Relaxed structures from a DFT study of Pt on Al's site in Al (Fm-3m)

They can include metastable forms and reference structures, such as a clean host or a free molecule. Learned potentials proposed many of the starting structures, and made any amorphous part.

A periodic cell (Al215Pt), relaxed in r2SCAN:
216
Lattice="0 11.9864 11.9864 11.9864 0 11.9864 11.9864 11.9864 0" pbc="T T T"
Pt 0 0 0
Al 1.975 1.975 0
Al 3.996 3.996 0
Al 5.993 5.993 0
Al 7.99 7.99 0
Al 10.012 10.012 0
Al 1.975 0 1.975
Al 0 1.975 1.975
Al 5.992 3.996 2
Al 3.996 5.992 2
Al 7.991 5.994 2
Al 5.994 7.991 2
Al 11.986 10.012 1.975
Al 10.012 11.986 1.975
Al 3.996 0 3.996
Al 5.992 2 3.996
Al 0 3.996 3.996
Al 3.991 3.991 3.991
Al 7.991 3.996 3.996
Al 2 5.992 3.996
Al 5.993 5.993 3.999
Al 9.986 5.994 3.996
Al 3.996 7.991 3.996
Al 7.995 7.995 3.991
Al 11.986 7.99 3.996
Al 5.994 9.986 3.996
Al 9.998 9.998 3.981
Al 13.975 9.998 3.981
Al 7.99 11.986 3.996
Al 11.986 11.986 4.014
Al 9.998 13.975 3.981
Al 13.975 13.975 3.981
Al 5.993 0 5.993
Al 3.996 2 5.992
Al 7.991 2 5.994
Al 2 3.996 5.992
Al 5.993 3.999 5.993
Al 9.986 3.996 5.994
Al 0 5.993 5.993
Al 3.999 5.993 5.993
Al 7.987 5.993 5.993
Al 11.986 5.993 5.993
Al 2 7.991 5.994
Al 5.993 7.987 5.993
Al 9.986 7.991 5.992
Al 3.996 9.986 5.994
Al 7.991 9.986 5.992
Al 11.986 9.987 5.994
Al 5.993 11.986 5.993
Al 9.987 11.986 5.994
Al 13.986 11.986 5.994
Al 11.986 13.986 5.994
Al 7.99 0 7.99
Al 5.994 2 7.991
Al 3.996 3.996 7.991
Al 7.995 3.991 7.995
Al 11.986 3.996 7.99
Al 2 5.994 7.991
Al 5.993 5.993 7.987
Al 9.986 5.992 7.991
Al 0 7.99 7.99
Al 3.991 7.995 7.995
Al 7.991 7.991 7.991
Al 11.986 7.989 7.989
Al 15.982 7.991 7.991
Al 5.992 9.986 7.991
Al 9.988 9.988 7.988
Al 13.985 9.988 7.988
Al 3.996 11.986 7.99
Al 7.989 11.986 7.989
Al 11.986 11.986 7.989
Al 15.984 11.986 7.989
Al 9.988 13.985 7.988
Al 13.985 13.985 7.988
Al 7.991 15.982 7.991
Al 11.986 15.984 7.989
Al 10.012 0 10.012
Al 11.986 1.975 10.012
Al 5.994 3.996 9.986
Al 9.998 3.981 9.998
Al 13.975 3.981 9.998
Al 3.996 5.994 9.986
Al 7.991 5.992 9.986
Al 11.986 5.994 9.987
Al 5.992 7.991 9.986
Al 9.988 7.988 9.988
Al 13.985 7.988 9.988
Al 0 10.012 10.012
Al 3.981 9.998 9.998
Al 7.988 9.988 9.988
Al 11.986 9.988 9.988
Al 15.984 9.988 9.988
Al 19.992 9.998 9.998
Al 1.975 11.986 10.012
Al 5.994 11.986 9.987
Al 9.988 11.986 9.988
Al 13.985 11.986 9.988
Al 17.979 11.986 9.987
Al 3.981 13.975 9.998
Al 7.988 13.985 9.988
Al 11.986 13.985 9.988
Al 15.984 13.985 9.988
Al 19.992 13.975 9.998
Al 9.988 15.984 9.988
Al 13.985 15.984 9.988
Al 11.986 17.979 9.987
Al 9.998 19.992 9.998
Al 13.975 19.992 9.998
Al 10.012 1.975 11.986
Al 7.99 3.996 11.986
Al 11.986 4.014 11.986
Al 5.993 5.993 11.986
Al 9.987 5.994 11.986
Al 13.986 5.994 11.986
Al 3.996 7.99 11.986
Al 7.989 7.989 11.986
Al 11.986 7.989 11.986
Al 15.984 7.989 11.986
Al 1.975 10.012 11.986
Al 5.994 9.987 11.986
Al 9.988 9.988 11.986
Al 13.985 9.988 11.986
Al 17.979 9.987 11.986
Al 4.014 11.986 11.986
Al 7.989 11.986 11.986
Al 11.986 11.986 11.986
Al 15.984 11.986 11.986
Al 19.959 11.986 11.986
Al 5.994 13.986 11.986
Al 9.988 13.985 11.986
Al 13.985 13.985 11.986
Al 17.979 13.986 11.986
Al 7.989 15.984 11.986
Al 11.986 15.984 11.986
Al 15.984 15.984 11.986
Al 9.987 17.979 11.986
Al 13.986 17.979 11.986
Al 11.986 19.959 11.986
Al 9.998 3.981 13.975
Al 13.975 3.981 13.975
Al 11.986 5.994 13.986
Al 9.988 7.988 13.985
Al 13.985 7.988 13.985
Al 3.981 9.998 13.975
Al 7.988 9.988 13.985
Al 11.986 9.988 13.985
Al 15.984 9.988 13.985
Al 19.992 9.998 13.975
Al 5.994 11.986 13.986
Al 9.988 11.986 13.985
Al 13.985 11.986 13.985
Al 17.979 11.986 13.986
Al 3.981 13.975 13.975
Al 7.988 13.985 13.985
Al 11.986 13.985 13.985
Al 15.984 13.985 13.985
Al 19.992 13.975 13.975
Al 9.988 15.984 13.985
Al 13.985 15.984 13.985
Al 17.981 15.982 13.987
Al 11.986 17.979 13.986
Al 15.982 17.981 13.987
Al 19.977 17.978 13.987
Al 9.998 19.992 13.975
Al 13.975 19.992 13.975
Al 17.978 19.977 13.987
Al 7.991 7.991 15.982
Al 11.986 7.989 15.984
Al 9.988 9.988 15.984
Al 13.985 9.988 15.984
Al 7.989 11.986 15.984
Al 11.986 11.986 15.984
Al 15.984 11.986 15.984
Al 9.988 13.985 15.984
Al 13.985 13.985 15.984
Al 17.981 13.987 15.982
Al 11.986 15.984 15.984
Al 15.982 15.982 15.982
Al 19.981 15.978 15.978
Al 13.987 17.981 15.982
Al 17.98 17.98 15.986
Al 21.972 17.978 15.982
Al 15.978 19.981 15.978
Al 17.978 21.972 15.982
Al 11.986 9.987 17.979
Al 9.987 11.986 17.979
Al 13.986 11.986 17.979
Al 11.986 13.986 17.979
Al 15.982 13.987 17.981
Al 19.977 13.987 17.978
Al 13.987 15.982 17.981
Al 17.98 15.986 17.98
Al 21.972 15.982 17.978
Al 15.986 17.98 17.98
Al 19.974 17.98 17.98
Al 13.987 19.977 17.978
Al 17.98 19.974 17.98
Al 21.972 19.977 17.981
Al 15.982 21.972 17.978
Al 19.977 21.972 17.981
Al 9.998 9.998 19.992
Al 13.975 9.998 19.992
Al 11.986 11.986 19.959
Al 9.998 13.975 19.992
Al 13.975 13.975 19.992
Al 17.978 13.987 19.977
Al 15.978 15.978 19.981
Al 13.987 17.978 19.977
Al 17.98 17.98 19.974
Al 21.972 17.981 19.977
Al 19.981 19.981 19.981
Al 17.981 21.972 19.977
Al 17.978 15.982 21.972
Al 15.982 17.978 21.972
Al 19.977 17.981 21.972
Al 17.981 19.977 21.972
